Relaxed structures from a DFT study of these cases:
- Mo (Im-3m)
- pseudomorphic Mo on V(110)

They can include metastable forms and reference structures, such as a clean host or a free molecule. Learned potentials proposed many of the starting structures, and made any amorphous part.

Whole layers (MoV8, net moment 1.1 μB), relaxed in r2SCAN+rVV10 with the first 2 atoms held:
9
Lattice="2.5766 0 0 1.7177 2.4292 0 0 0 36.7" pbc="T T F"
V 0 0 2
V 0.859 1.215 4.104
V 0.001 0.001 6.197
V 0.86 1.216 8.297
V 0.003 0.003 10.41
V 0.862 1.218 12.521
V 0.004 0.004 14.603
V 0.864 1.22 16.705
Mo 0.006 0.007 18.857

Whole layers (MoV8), relaxed in PBEsol with the first 2 atoms held:
9
Lattice="2.5623 0 0 1.7082 2.4158 0 0 0 36.4963" pbc="T T F"
V 0 0 1.989
V 0.854 1.208 4.081
V 1.709 2.415 6.152
V 0.855 1.206 8.241
V 1.708 2.412 10.339
V 0.854 1.203 12.439
V 1.708 2.41 14.509
V 0.854 1.202 16.604
Mo 1.708 2.41 18.745

Whole layers (MoV8), relaxed in rev-vdW-DF2 with the first 2 atoms held:
9
Lattice="2.5773 0 0 1.7182 2.4299 0 0 0 36.7099" pbc="T T F"
V 0 0 2.001
V 0.859 1.215 4.105
V 2.576 0.001 6.189
V 3.434 1.217 8.289
V 2.574 0.003 10.399
V 3.432 1.218 12.512
V 2.572 0.003 14.593
V 3.431 1.218 16.701
Mo 2.571 0.003 18.857

Whole layers (MoV8), relaxed in RPBE with the first 2 atoms held:
9
Lattice="2.6165 0 0 1.7443 2.4669 0 0 0 37.2685" pbc="T T F"
V 0 0 2.031
V 0.872 1.233 4.167
V 0.001 0.001 6.28
V 0.874 1.236 8.416
V 0.003 0.004 10.559
V 0.876 1.239 12.703
V 0.005 0.006 14.819
V 0.877 1.239 16.956
Mo 0.005 0.005 19.118

Whole layers (Mo2V8, net moment 0.9 μB), relaxed in r2SCAN+rVV10 with the first 2 atoms held:
10
Lattice="2.5766 0 0 1.7177 2.4292 0 0 0 36.7" pbc="T T F"
V 0 0 2
V 0.859 1.215 4.104
V 0.003 0.002 6.196
V 0.865 1.221 8.299
V 0.01 0.012 10.403
V 0.872 1.231 12.518
V 2.589 0.019 14.612
V 3.448 1.236 16.698
Mo 2.589 0.023 18.92
Mo 3.448 1.239 21.206

Whole layers (Mo2V8), relaxed in PBEsol with the first 2 atoms held:
10
Lattice="2.5623 0 0 1.7082 2.4158 0 0 0 36.4963" pbc="T T F"
V 0 0 1.989
V 0.854 1.208 4.081
V 1.709 2.414 6.15
V 0.855 1.204 8.242
V 1.708 2.409 10.332
V 0.854 1.199 12.435
V 1.708 2.406 14.52
V 0.853 1.199 16.594
Mo 1.708 2.409 18.807
Mo 0.853 1.202 21.086

Whole layers (Mo2V8), relaxed in rev-vdW-DF2 with the first 2 atoms held:
10
Lattice="2.5773 0 0 1.7182 2.4299 0 0 0 36.7099" pbc="T T F"
V 0 0 2
V 0.859 1.215 4.105
V 1.718 2.429 6.187
V 0.859 1.212 8.29
V 1.717 2.425 10.393
V 0.857 1.208 12.51
V 1.716 2.422 14.607
V 0.858 1.206 16.692
Mo 1.716 2.421 18.918
Mo 0.856 1.206 21.214

Whole layers (Mo2V8), relaxed in RPBE with the first 2 atoms held:
10
Lattice="2.6165 0 0 1.7443 2.4669 0 0 0 37.2685" pbc="T T F"
V 0 0 2.031
V 0.872 1.233 4.167
V 2.616 0.001 6.279
V 3.488 1.237 8.416
V 2.617 0.005 10.552
V 3.49 1.24 12.699
V 2.619 0.007 14.829
V 3.492 1.24 16.944
Mo 2.62 0.007 19.187
Mo 3.492 1.24 21.475

Whole layers (Mo3V8, net moment 1.1 μB), relaxed in r2SCAN+rVV10 with the first 2 atoms held:
11
Lattice="2.5766 0 0 1.7177 2.4292 0 0 0 36.7" pbc="T T F"
V 0 0 2
V 0.859 1.215 4.104
V 1.719 2.424 6.198
V 0.862 1.202 8.298
V 1.721 2.408 10.406
V 0.863 1.187 12.517
V 1.722 2.397 14.611
V 0.863 1.18 16.704
Mo 1.722 2.396 18.902
Mo 0.863 1.18 21.239
Mo 1.722 2.394 23.521

Whole layers (Mo3V8), relaxed in PBEsol with the first 2 atoms held:
11
Lattice="2.5623 0 0 1.7082 2.4158 0 0 0 36.4963" pbc="T T F"
V 0 0 1.989
V 0.854 1.208 4.081
V 1.709 2.415 6.152
V 0.855 1.207 8.242
V 1.71 2.414 10.335
V 0.856 1.206 12.436
V 1.71 2.413 14.519
V 0.857 1.204 16.603
Mo 1.712 2.412 18.791
Mo 0.858 1.204 21.123
Mo 1.712 2.412 23.403

Whole layers (Mo3V8), relaxed in rev-vdW-DF2 with the first 2 atoms held:
11
Lattice="2.5773 0 0 1.7182 2.4299 0 0 0 36.7099" pbc="T T F"
V 0 0 2
V 0.859 1.215 4.105
V 0 0 6.189
V 0.86 1.215 8.29
V 0.002 0 10.395
V 0.861 1.215 12.508
V 0.003 0 14.603
V 0.863 1.215 16.699
Mo 1.722 2.429 18.899
Mo 0.863 1.214 21.246
Mo 1.722 2.429 23.542

Whole layers (Mo3V8), relaxed in RPBE with the first 2 atoms held:
11
Lattice="2.6165 0 0 1.7443 2.4669 0 0 0 37.2685" pbc="T T F"
V 0 0 2.031
V 0.872 1.233 4.167
V 1.745 2.466 6.281
V 0.873 1.231 8.416
V 1.745 2.463 10.554
V 0.873 1.229 12.698
V 1.745 2.461 14.826
V 0.873 1.228 16.952
Mo 1.746 2.462 19.169
Mo 0.873 1.229 21.516
Mo 1.745 2.462 23.798

Whole layers (MoV8, net moment 1.2 μB), relaxed in r2SCAN+rVV10 with the first 2 atoms held:
9
Lattice="2.5766 0 0 1.7177 2.4292 0 0 0 36.7" pbc="T T F"
V 0 0 2
V 0.859 1.215 4.104
V 0 0 6.197
V 3.435 1.215 8.299
V 4.292 2.429 10.414
V 3.432 1.215 12.513
V 2.573 0 14.591
Mo 3.433 1.216 16.812
V 2.574 0.001 18.977

Whole layers (MoV8), relaxed in PBEsol with the first 2 atoms held:
9
Lattice="2.5623 0 0 1.7082 2.4158 0 0 0 36.4963" pbc="T T F"
V 0 0 1.989
V 0.854 1.208 4.081
V 2.562 0.001 6.151
V 3.416 1.209 8.243
V 2.562 0.003 10.344
V 3.416 1.211 12.428
V 2.561 0.003 14.5
Mo 3.415 1.212 16.713
V 2.561 0.004 18.867

Whole layers (MoV8), relaxed in rev-vdW-DF2 with the first 2 atoms held:
9
Lattice="2.5773 0 0 1.7182 2.4299 0 0 0 36.7099" pbc="T T F"
V 0 0 2.001
V 0.859 1.215 4.105
V 1.72 2.428 6.189
V 0.863 1.212 8.292
V 1.723 2.425 10.406
V 0.865 1.209 12.503
V 1.724 2.422 14.588
Mo 0.865 1.207 16.815
V 1.724 2.421 18.988

Whole layers (MoV8), relaxed in RPBE with the first 2 atoms held:
9
Lattice="2.6165 0 0 1.7443 2.4669 0 0 0 37.2685" pbc="T T F"
V 0 0 2.031
V 0.872 1.233 4.167
V 1.744 2.466 6.279
V 0.872 1.232 8.418
V 1.742 2.462 10.562
V 0.869 1.227 12.695
V 1.742 2.46 14.807
Mo 0.87 1.226 17.049
V 1.742 2.459 19.227
